Relaxed structures from a DFT study of SiCl2OC(CH3)(CHC(CH3)(O)) adsorbed on Ni/Si-terminated NiSi(111)

They can include metastable forms and reference structures, such as a clean host or a free molecule. Learned potentials proposed many of the starting structures, and made any amorphous part.

A slab (C5Cl2H7Ni56O2Si65), relaxed in rev-vdW-DF2 with the first 68 atoms held:
137
Lattice="12.7812 0 0 -2.3901 12.0786 0 0 0 25" pbc="T T F"
Si 12.391 1.375 6
Si 5.402 4.395 6
Si 11.195 7.415 6
Si 4.207 10.434 6
Ni 7.761 0.351 6.214
Ni 0.773 3.371 6.214
Ni 6.566 6.391 6.214
Ni -0.422 9.41 6.214
Si 2.795 2.331 6.349
Si 8.588 5.351 6.349
Si 1.6 8.37 6.349
Si 7.393 11.39 6.349
Si 8.068 2.721 6.425
Si 1.08 5.741 6.425
Si 6.873 8.76 6.425
Si -0.115 11.78 6.425
Ni 10.09 1.681 6.56
Ni 3.102 4.701 6.56
Ni 8.895 7.721 6.56
Ni 1.907 10.74 6.56
Si 5.46 0.657 6.774
Si 11.253 3.677 6.774
Si 4.265 6.697 6.774
Si 10.058 9.716 6.774
Ni 4.741 2.824 7.511
Ni 10.534 5.844 7.511
Ni 3.546 8.863 7.511
Ni 9.339 11.883 7.511
Ni 1.213 1.257 7.78
Ni 7.007 4.277 7.78
Ni 0.018 7.296 7.78
Ni 5.811 10.316 7.78
Si 7.483 0.404 8.517
Si 0.494 3.424 8.517
Si 6.288 6.443 8.517
Si -0.701 9.463 8.517
Ni 8.646 2.4 8.731
Ni 1.658 5.42 8.731
Ni 7.451 8.439 8.731
Ni 0.463 11.459 8.731
Si 10.668 1.36 8.866
Si 3.16 1.75 8.942
Si 3.68 4.379 8.866
Si 8.953 4.77 8.942
Si 9.473 7.399 8.866
Si 1.965 7.789 8.942
Si 2.485 10.419 8.866
Si 7.758 10.809 8.942
Ni 5.182 0.71 9.077
Ni 10.975 3.73 9.077
Ni 3.987 6.749 9.077
Ni 9.78 9.769 9.077
Si 6.345 2.706 9.291
Si -0.643 5.725 9.291
Si 5.15 8.745 9.291
Si -1.838 11.765 9.291
Ni -0.167 1.853 10.028
Ni 5.627 4.873 10.028
Ni -1.362 7.892 10.028
Ni 4.432 10.912 10.028
Ni 9.087 0.286 10.296
Ni 2.099 3.305 10.296
Ni 7.892 6.325 10.296
Ni 0.903 9.345 10.296
Si 8.368 2.453 11.033
Si 1.38 5.472 11.033
Si 7.173 8.492 11.033
Si 0.185 11.512 11.033
Ni 9.511 4.434 11.223
Ni 8.342 10.499 11.219
Ni 3.726 1.444 11.34
Ni 2.531 7.471 11.254
Si 5.717 0.366 11.437
Si 11.507 3.366 11.425
Si 4.529 6.388 11.417
Si 10.336 9.424 11.4
Si 2.852 9.822 11.398
Si 11.002 0.786 11.509
Si 4.073 3.767 11.503
Si 9.817 6.814 11.49
Ni 6.102 2.722 11.624
Ni -0.948 5.753 11.568
Ni 4.87 8.777 11.581
Ni -2.144 11.81 11.6
Si 1.414 1.727 11.778
Si 7.225 4.769 11.752
Si 0.234 7.753 11.798
Si 6.079 10.747 11.754
Ni 7.67 0.825 12.544
Ni 0.67 3.897 12.523
Ni 6.47 6.931 12.514
Ni -0.524 9.93 12.523
Ni 2.942 5.298 12.847
Ni 8.75 8.398 12.841
Ni 1.73 11.29 12.795
Ni 9.849 2.338 12.909
Si 9.188 4.454 13.601
Ni 3.259 9.392 13.603
Si 7.996 10.44 13.623
Ni 4.61 3.43 13.739
Ni 10.289 6.519 13.738
Si 2.146 7.312 13.654
Ni 11.407 0.471 13.769
Si 3.338 1.084 13.804
Si 7.152 2.62 13.906
Ni 6.861 4.804 13.925
Si -0.58 5.341 13.945
Si 5.157 8.254 13.922
Si 3.708 11.679 13.944
Ni 1.051 1.564 13.994
Si 11.878 2.824 14.037
Ni -0.176 7.625 13.996
Si 10.694 8.887 14.035
Ni 5.648 10.516 13.979
Si -1.842 11.37 13.964
Si 2.305 3.472 14.097
Si 4.86 5.803 14.068
Si 8.072 6.673 14.241
Si 1.078 9.53 14.212
Si 9.147 0.536 14.316
O 4.562 1.713 14.892
C 5.679 0.832 15.397
C 6.909 1.732 15.627
C 8.269 1.061 16.024
Si 5.9 10.456 16.199
H 9.265 2.986 16.271
H 6.652 2.493 16.389
H 1.816 11.678 16.407
C 5.087 0.216 16.655
C 9.119 2.044 16.822
Cl 7.832 9.828 16.802
O 5.692 11.975 16.857
H 10.105 1.611 17.043
H 3.422 11.672 17.188
H 4.759 1.027 17.326
Cl 4.664 9.228 17.344
H 8.616 2.274 17.776

A slab (C5Cl2H7Ni56O2Si65), relaxed in rev-vdW-DF2 with the first 68 atoms held:
137
Lattice="12.7812 0 0 -2.3901 12.0786 0 0 0 25" pbc="T T F"
Si 12.391 1.375 6
Si 5.402 4.395 6
Si 11.195 7.415 6
Si 4.207 10.434 6
Ni 7.761 0.351 6.214
Ni 0.773 3.371 6.214
Ni 6.566 6.391 6.214
Ni -0.422 9.41 6.214
Si 2.795 2.331 6.349
Si 8.588 5.351 6.349
Si 1.6 8.37 6.349
Si 7.393 11.39 6.349
Si 8.068 2.721 6.425
Si 1.08 5.741 6.425
Si 6.873 8.76 6.425
Si -0.115 11.78 6.425
Ni 10.09 1.681 6.56
Ni 3.102 4.701 6.56
Ni 8.895 7.721 6.56
Ni 1.907 10.74 6.56
Si 5.46 0.657 6.774
Si 11.253 3.677 6.774
Si 4.265 6.697 6.774
Si 10.058 9.716 6.774
Ni 4.741 2.824 7.511
Ni 10.534 5.844 7.511
Ni 3.546 8.863 7.511
Ni 9.339 11.883 7.511
Ni 1.213 1.257 7.78
Ni 7.007 4.277 7.78
Ni 0.018 7.296 7.78
Ni 5.811 10.316 7.78
Si 7.483 0.404 8.517
Si 0.494 3.424 8.517
Si 6.288 6.443 8.517
Si -0.701 9.463 8.517
Ni 8.646 2.4 8.731
Ni 1.658 5.42 8.731
Ni 7.451 8.439 8.731
Ni 0.463 11.459 8.731
Si 10.668 1.36 8.866
Si 3.16 1.75 8.942
Si 3.68 4.379 8.866
Si 8.953 4.77 8.942
Si 9.473 7.399 8.866
Si 1.965 7.789 8.942
Si 2.485 10.419 8.866
Si 7.758 10.809 8.942
Ni 5.182 0.71 9.077
Ni 10.975 3.73 9.077
Ni 3.987 6.749 9.077
Ni 9.78 9.769 9.077
Si 6.345 2.706 9.291
Si -0.643 5.725 9.291
Si 5.15 8.745 9.291
Si -1.838 11.765 9.291
Ni -0.167 1.853 10.028
Ni 5.627 4.873 10.028
Ni -1.362 7.892 10.028
Ni 4.432 10.912 10.028
Ni 9.087 0.286 10.296
Ni 2.099 3.305 10.296
Ni 7.892 6.325 10.296
Ni 0.903 9.345 10.296
Si 8.368 2.453 11.033
Si 1.38 5.472 11.033
Si 7.173 8.492 11.033
Si 0.185 11.512 11.033
Ni 3.724 1.419 11.224
Ni 2.54 7.483 11.22
Ni 8.336 10.483 11.217
Ni 9.522 4.453 11.257
Si 5.746 0.369 11.412
Si 11.523 3.37 11.421
Si 4.55 6.413 11.406
Si 9.826 6.824 11.421
Si 10.345 9.435 11.409
Si 11.033 0.748 11.501
Si 4.024 3.798 11.491
Si 2.834 9.847 11.484
Ni 6.047 2.742 11.571
Ni -0.933 5.755 11.571
Ni 4.853 8.794 11.588
Ni -2.112 11.786 11.567
Si 1.435 1.735 11.771
Si 7.223 4.746 11.796
Si 0.262 7.749 11.779
Si 6.055 10.781 11.79
Ni 0.689 3.91 12.518
Ni 6.481 6.934 12.54
Ni 7.687 0.888 12.553
Ni -0.573 9.958 12.685
Ni 2.956 5.391 12.841
Ni 8.759 8.334 12.848
Ni 1.724 11.414 12.847
Ni 9.946 2.285 12.86
Si 3.398 1.415 13.611
Ni 10.266 6.394 13.613
Si 2.214 7.449 13.614
Si 8.04 10.393 13.611
Ni 11.615 0.407 13.738
Ni 4.508 3.508 13.725
Si 9.144 4.306 13.652
Ni 3.264 9.539 13.728
Si 6.431 2.35 13.938
Si -0.598 5.278 13.91
Ni 1.071 1.775 13.961
Ni 6.817 4.631 13.991
Si 4.897 5.888 14.035
Ni -0.116 7.54 14.016
Si 5.21 8.399 13.958
Si 10.708 8.655 14.021
Ni 5.644 10.669 13.969
Si -1.371 11.641 14.03
Si 3.698 11.895 13.992
Si 11.863 2.826 14.057
Si 9.347 0.463 14.221
Si 2.301 3.645 14.237
Si 8.085 6.526 14.214
Si 1.029 9.659 14.299
O 10.262 9.256 15.626
C -0.918 11.004 15.973
C 0.399 10.182 16.094
Si 0.11 7.483 16.238
C 10.607 10.36 16.223
H 1.616 11.977 16.304
H -0.85 11.947 16.534
C 1.438 11.025 16.829
Cl 1.908 6.56 16.864
O 0.15 9.017 16.9
H 2.39 10.478 16.898
H 8.597 10.594 16.93
C 9.616 10.914 17.181
H 9.679 12.01 17.219
Cl 11.451 6.503 17.386
H 1.084 11.245 17.85
H 9.866 10.533 18.189

A slab (C5Cl2H7Ni56O2Si65), relaxed in rev-vdW-DF2 with the first 68 atoms held:
137
Lattice="12.7812 0 0 -2.3901 12.0786 0 0 0 25" pbc="T T F"
Si 12.391 1.375 6
Si 5.402 4.395 6
Si 11.195 7.415 6
Si 4.207 10.434 6
Ni 7.761 0.351 6.214
Ni 0.773 3.371 6.214
Ni 6.566 6.391 6.214
Ni -0.422 9.41 6.214
Si 2.795 2.331 6.349
Si 8.588 5.351 6.349
Si 1.6 8.37 6.349
Si 7.393 11.39 6.349
Si 8.068 2.721 6.425
Si 1.08 5.741 6.425
Si 6.873 8.76 6.425
Si -0.115 11.78 6.425
Ni 10.09 1.681 6.56
Ni 3.102 4.701 6.56
Ni 8.895 7.721 6.56
Ni 1.907 10.74 6.56
Si 5.46 0.657 6.774
Si 11.253 3.677 6.774
Si 4.265 6.697 6.774
Si 10.058 9.716 6.774
Ni 4.741 2.824 7.511
Ni 10.534 5.844 7.511
Ni 3.546 8.863 7.511
Ni 9.339 11.883 7.511
Ni 1.213 1.257 7.78
Ni 7.007 4.277 7.78
Ni 0.018 7.296 7.78
Ni 5.811 10.316 7.78
Si 7.483 0.404 8.517
Si 0.494 3.424 8.517
Si 6.288 6.443 8.517
Si -0.701 9.463 8.517
Ni 8.646 2.4 8.731
Ni 1.658 5.42 8.731
Ni 7.451 8.439 8.731
Ni 0.463 11.459 8.731
Si 10.668 1.36 8.866
Si 3.16 1.75 8.942
Si 3.68 4.379 8.866
Si 8.953 4.77 8.942
Si 9.473 7.399 8.866
Si 1.965 7.789 8.942
Si 2.485 10.419 8.866
Si 7.758 10.809 8.942
Ni 5.182 0.71 9.077
Ni 10.975 3.73 9.077
Ni 3.987 6.749 9.077
Ni 9.78 9.769 9.077
Si 6.345 2.706 9.291
Si -0.643 5.725 9.291
Si 5.15 8.745 9.291
Si -1.838 11.765 9.291
Ni -0.167 1.853 10.028
Ni 5.627 4.873 10.028
Ni -1.362 7.892 10.028
Ni 4.432 10.912 10.028
Ni 9.087 0.286 10.296
Ni 2.099 3.305 10.296
Ni 7.892 6.325 10.296
Ni 0.903 9.345 10.296
Si 8.368 2.453 11.033
Si 1.38 5.472 11.033
Si 7.173 8.492 11.033
Si 0.185 11.512 11.033
Ni 3.719 1.426 11.232
Ni 2.524 7.484 11.245
Ni 8.329 10.483 11.223
Ni 9.516 4.47 11.273
Si 5.748 0.376 11.409
Si 11.521 3.368 11.418
Si 4.561 6.419 11.425
Si 9.826 6.843 11.399
Si 10.359 9.442 11.411
Si 11.011 0.766 11.505
Si 4.022 3.802 11.486
Ni -0.943 5.74 11.538
Si 2.847 9.853 11.466
Ni -2.139 11.794 11.532
Ni 6.047 2.747 11.572
Ni 4.868 8.787 11.583
Si 1.432 1.726 11.8
Si 7.217 4.742 11.77
Si 0.226 7.751 11.845
Si 6.047 10.786 11.797
Ni 7.694 0.892 12.538
Ni 0.694 3.911 12.521
Ni 6.495 6.944 12.595
Ni -0.551 9.957 12.726
Ni 2.953 5.384 12.849
Ni 8.76 8.38 12.815
Ni 9.928 2.329 12.871
Ni 1.76 11.435 12.852
Si 3.407 1.409 13.635
Ni 10.321 6.456 13.555
Si 2.235 7.454 13.607
Si 8.046 10.42 13.638
Ni 11.537 0.473 13.737
Ni 4.526 3.502 13.71
Si 9.172 4.382 13.662
Ni 3.348 9.544 13.685
Si -1.574 11.651 13.809
Si 6.449 2.346 13.938
Si -0.547 5.351 13.887
Ni 1.07 1.771 14.015
Si 11.864 2.872 14.033
Ni 6.833 4.629 13.954
Si 4.901 5.873 14.032
Si 5.29 8.423 13.967
Ni 5.664 10.69 13.985
Si 3.724 11.914 14.017
Ni -0.107 7.633 14.114
Si 10.622 8.804 14.065
Si 9.301 0.504 14.246
Si 2.321 3.634 14.246
Si 8.129 6.595 14.216
Si 1.157 9.693 14.241
O 0.874 9.713 15.92
C 10.668 8.956 16.029
C -0.891 8.054 16.194
C 0.448 8.419 16.23
H -1.11 10.877 16.342
H 2.457 7.64 16.422
Si 8.488 7.108 16.45
H 9.889 10.899 16.548
H -1.118 7.062 16.595
O 9.529 8.356 16.653
C -1.977 10.311 16.706
C 1.485 7.601 16.939
H 1.171 6.555 17.05
Cl 9.281 5.435 17.408
Cl 6.801 7.673 17.504
H -1.844 10.151 17.789
H 1.637 8.034 17.943

A slab (C5Cl2H7Ni56O2Si65), relaxed in rev-vdW-DF2 with the first 68 atoms held:
137
Lattice="12.7812 0 0 -2.3901 12.0786 0 0 0 25" pbc="T T F"
Si 12.391 1.375 6
Si 5.402 4.395 6
Si 11.195 7.415 6
Si 4.207 10.434 6
Ni 7.761 0.351 6.214
Ni 0.773 3.371 6.214
Ni 6.566 6.391 6.214
Ni -0.422 9.41 6.214
Si 2.795 2.331 6.349
Si 8.588 5.351 6.349
Si 1.6 8.37 6.349
Si 7.393 11.39 6.349
Si 8.068 2.721 6.425
Si 1.08 5.741 6.425
Si 6.873 8.76 6.425
Si -0.115 11.78 6.425
Ni 10.09 1.681 6.56
Ni 3.102 4.701 6.56
Ni 8.895 7.721 6.56
Ni 1.907 10.74 6.56
Si 5.46 0.657 6.774
Si 11.253 3.677 6.774
Si 4.265 6.697 6.774
Si 10.058 9.716 6.774
Ni 4.741 2.824 7.511
Ni 10.534 5.844 7.511
Ni 3.546 8.863 7.511
Ni 9.339 11.883 7.511
Ni 1.213 1.257 7.78
Ni 7.007 4.277 7.78
Ni 0.018 7.296 7.78
Ni 5.811 10.316 7.78
Si 7.483 0.404 8.517
Si 0.494 3.424 8.517
Si 6.288 6.443 8.517
Si -0.701 9.463 8.517
Ni 8.646 2.4 8.731
Ni 1.658 5.42 8.731
Ni 7.451 8.439 8.731
Ni 0.463 11.459 8.731
Si 10.668 1.36 8.866
Si 3.16 1.75 8.942
Si 3.68 4.379 8.866
Si 8.953 4.77 8.942
Si 9.473 7.399 8.866
Si 1.965 7.789 8.942
Si 2.485 10.419 8.866
Si 7.758 10.809 8.942
Ni 5.182 0.71 9.077
Ni 10.975 3.73 9.077
Ni 3.987 6.749 9.077
Ni 9.78 9.769 9.077
Si 6.345 2.706 9.291
Si -0.643 5.725 9.291
Si 5.15 8.745 9.291
Si -1.838 11.765 9.291
Ni -0.167 1.853 10.028
Ni 5.627 4.873 10.028
Ni -1.362 7.892 10.028
Ni 4.432 10.912 10.028
Ni 9.087 0.286 10.296
Ni 2.099 3.305 10.296
Ni 7.892 6.325 10.296
Ni 0.903 9.345 10.296
Si 8.368 2.453 11.033
Si 1.38 5.472 11.033
Si 7.173 8.492 11.033
Si 0.185 11.512 11.033
Ni 3.738 1.425 11.217
Ni 9.518 4.439 11.224
Ni 8.333 10.502 11.22
Ni 2.534 7.472 11.257
Si 5.747 0.376 11.409
Si 11.539 3.389 11.412
Si 4.535 6.389 11.421
Si 10.343 9.433 11.406
Si 2.838 9.844 11.42
Si 11.017 0.788 11.484
Si 4.045 3.767 11.501
Si 9.817 6.818 11.491
Ni 6.071 2.728 11.567
Ni -0.942 5.762 11.571
Ni 4.86 8.774 11.57
Ni -2.136 11.814 11.588
Si 1.457 1.723 11.79
Si 7.228 4.755 11.771
Si 0.235 7.766 11.796
Si 6.055 10.769 11.779
Ni 6.482 6.93 12.518
Ni -0.507 9.953 12.54
Ni 0.699 3.908 12.553
Ni 7.61 0.9 12.685
Ni 9.907 2.355 12.846
Ni 8.749 8.411 12.841
Ni 1.771 11.354 12.847
Ni 2.958 5.305 12.86
Si 3.442 1.335 13.611
Si 9.19 4.435 13.611
Ni 3.279 9.414 13.613
Si 8.007 10.469 13.613
Ni 11.447 0.48 13.728
Ni 4.626 3.427 13.739
Ni 10.302 6.527 13.725
Si 2.156 7.325 13.652
Si -0.557 5.37 13.938
Si 5.196 8.298 13.909
Ni 1.046 1.61 13.97
Si 6.811 2.582 14.031
Si 11.881 2.836 13.992
Ni 6.864 4.795 13.961
Ni -0.171 7.651 13.991
Si 10.69 8.908 14.035
Ni 5.678 10.561 14.017
Si -1.779 11.419 13.958
Si 3.72 11.675 14.02
Si 4.875 5.846 14.057
Si 2.359 3.483 14.222
Si 8.094 6.665 14.237
Si 1.097 9.546 14.214
Si 9.213 0.601 14.299
O 5.663 0.196 15.625
C 7.262 1.946 15.972
C 8.582 1.126 16.093
C 6.009 1.296 16.226
Si 5.904 10.505 16.24
H 9.795 2.925 16.301
H 7.328 2.887 16.535
C 9.619 1.973 16.827
H 10.572 1.429 16.896
H 4.001 1.532 16.939
Cl 7.701 9.58 16.865
O 5.946 12.04 16.901
C 5.024 1.839 17.196
H 5.096 2.934 17.257
Cl 4.462 9.528 17.388
H 9.265 2.192 17.847
H 5.272 1.433 18.194

A slab (Ni56Si64), relaxed in rev-vdW-DF2 with the first 68 atoms held:
120
Lattice="12.7812 0 0 -2.3901 12.0786 0 0 0 22.5" pbc="T T F"
Si 12.391 1.375 6
Si 5.402 4.395 6
Si 11.195 7.415 6
Si 4.207 10.434 6
Ni 7.761 0.351 6.214
Ni 0.773 3.371 6.214
Ni 6.566 6.391 6.214
Ni -0.422 9.41 6.214
Si 2.795 2.331 6.349
Si 8.588 5.351 6.349
Si 1.6 8.37 6.349
Si 7.393 11.39 6.349
Si 8.068 2.721 6.425
Si 1.08 5.741 6.425
Si 6.873 8.76 6.425
Si -0.115 11.78 6.425
Ni 10.09 1.681 6.56
Ni 3.102 4.701 6.56
Ni 8.895 7.721 6.56
Ni 1.907 10.74 6.56
Si 5.46 0.657 6.774
Si 11.253 3.677 6.774
Si 4.265 6.697 6.774
Si 10.058 9.716 6.774
Ni 4.741 2.824 7.511
Ni 10.534 5.844 7.511
Ni 3.546 8.863 7.511
Ni 9.339 11.883 7.511
Ni 1.213 1.257 7.78
Ni 7.007 4.277 7.78
Ni 0.018 7.296 7.78
Ni 5.811 10.316 7.78
Si 7.483 0.404 8.517
Si 0.494 3.424 8.517
Si 6.288 6.443 8.517
Si -0.701 9.463 8.517
Ni 8.646 2.4 8.731
Ni 1.658 5.42 8.731
Ni 7.451 8.439 8.731
Ni 0.463 11.459 8.731
Si 10.668 1.36 8.866
Si 3.16 1.75 8.942
Si 3.68 4.379 8.866
Si 8.953 4.77 8.942
Si 9.473 7.399 8.866
Si 1.965 7.789 8.942
Si 2.485 10.419 8.866
Si 7.758 10.809 8.942
Ni 5.182 0.71 9.077
Ni 10.975 3.73 9.077
Ni 3.987 6.749 9.077
Ni 9.78 9.769 9.077
Si 6.345 2.706 9.291
Si -0.643 5.725 9.291
Si 5.15 8.745 9.291
Si -1.838 11.765 9.291
Ni -0.167 1.853 10.028
Ni 5.627 4.873 10.028
Ni -1.362 7.892 10.028
Ni 4.432 10.912 10.028
Ni 9.087 0.286 10.297
Ni 2.099 3.305 10.297
Ni 7.892 6.325 10.297
Ni 0.903 9.345 10.297
Si 8.368 2.453 11.033
Si 1.38 5.472 11.033
Si 7.173 8.492 11.033
Si 0.185 11.512 11.033
Ni 3.726 1.423 11.226
Ni 9.52 4.443 11.226
Ni 2.531 7.463 11.226
Ni 8.324 10.482 11.225
Si 5.739 0.361 11.414
Si 11.531 3.38 11.415
Si 4.543 6.4 11.414
Si 10.336 9.42 11.414
Si 11.017 0.77 11.488
Si 4.028 3.79 11.488
Si 9.822 6.81 11.487
Si 2.834 9.829 11.487
Ni 6.05 2.741 11.572
Ni -0.938 5.76 11.572
Ni 4.855 8.78 11.572
Ni -2.133 11.799 11.572
Si 1.441 1.722 11.791
Si 7.233 4.742 11.791
Si 0.246 7.761 11.791
Si 6.039 10.782 11.791
Ni 7.678 0.891 12.54
Ni 0.69 3.91 12.54
Ni 6.483 6.93 12.54
Ni -0.505 9.949 12.539
Ni 9.934 2.328 12.855
Ni 2.946 5.348 12.855
Ni 8.739 8.367 12.854
Ni 1.751 11.387 12.854
Si 3.417 1.364 13.631
Si 9.208 4.384 13.63
Si 2.221 7.403 13.631
Si 8.015 10.423 13.63
Ni 11.495 0.461 13.721
Ni 4.507 3.481 13.721
Ni 10.3 6.5 13.72
Ni 3.312 9.52 13.72
Si 6.432 2.341 13.94
Si -0.556 5.36 13.94
Si 5.237 8.38 13.94
Si -1.751 11.399 13.939
Ni 1.05 1.606 13.982
Si 11.889 2.837 14.019
Ni 6.842 4.627 13.981
Si 4.9 5.858 14.02
Ni -0.146 7.646 13.981
Si 10.693 8.876 14.019
Ni 5.647 10.666 13.981
Si 3.705 11.897 14.02
Si 9.276 0.505 14.232
Si 2.287 3.524 14.232
Si 8.08 6.544 14.231
Si 1.092 9.564 14.231
